Monoclinic PdTaNbS4Se2 from first principles

PdTaNbS4Se2 was derived from PdTa2S4Se2 (C2/m; itself a constructed crystal) by replacing 50% of the Ta by Nb in an ordered pattern.

Method
The geometry is from r2SCAN+D3(BJ) (our DFT code, 500 eV cutoff) under symmetry constraints. Single-point runs followed with the hybrid HISS (our DFT code). Values from the hybrid HSE06+D3(BJ) (our DFT code) and rVV10 (our DFT code) follow a separate relaxation.

Computing times, on virtual CPUs of a shared Intel Xeon server
Method | k-points | One run
r2SCAN+D3(BJ) (our DFT code) | 9×9×9 | 4.7 min on 4 CPUs
rVV10 (our DFT code) | 9×9×9 | 3.5 min on 2 CPUs
r2SCAN (our DFT code) | 9×9×9 | 9.1 min on 4 CPUs
SCAN+rVV10 (VASP) | 9×9×9 | not given
HISS (our DFT code) | 9×9×9 | 4.9 min on 16 CPUs
HSE06+D3(BJ) (our DFT code) | 9×9×9 | 5.1 min on 16 CPUs
One run is the wall time to compute the 9-atom cell from scratch, at fixed geometry with those k-points, plus any analysis of its bands, orbitals and charges, which differs between methods.

The formation energy's elemental references include the S8 molecule. HSE06+D3(BJ) (our DFT code): In tests on layered crystals, this functional made a layer's own lattice about 1% too small, and put the layers about 3% too close. HSE06+D3(BJ) tends to make a metal's bands too wide and its moments too large, so a GGA is often nearer to measurement. HISS tends to make a metal's bands too wide and its moments too large, so a GGA is often nearer to measurement. HISS is a doubly range-separated hybrid on PBE, with exact exchange only at middle range. The density of states is a broadened average over interpolated bands, and can be 20% or more from the value at the Fermi level itself.

Structure
The crystal is monoclinic, Cm (No. 8), with a = 12.150 Å, b = 3.301 Å, c = 9.965 Å, β = 114.7°. Its sites are S 2a (0.7902, 0, 0.874), 2a (0.2106, 0, 0.125), 2a (0.6657, 0, 0.546), 2a (0.3342, 0, 0.455); Se 2a (0.9965, 0, 0.752), 2a (0.0027, 0, 0.248); Pd 2a (0.0006, 0, 0.001); Nb 2a (0.6825, 0, 0.294); Ta 2a (0.3170, 0, 0.705).

Stability
At 0 K, r2SCAN+D3(BJ) finds no imaginary vibration at the zone centre.

Properties
Property | r2SCAN+D3(BJ) | HSE06+D3(BJ) | rVV10 | HISS
Formation energy (eV/atom) | −0.974 | −0.991 | −0.855 | n/a
Volume per atom (Å³) | 20.17 | 18.78 | 20.93 | n/a
Density of states within 0.4 eV of E_F (states/eV per atom) | 0.15 | 0.12 | 0.18 | 0.09

It has no band gap in r2SCAN+D3(BJ). It has none in HISS or HSE06+D3(BJ) either.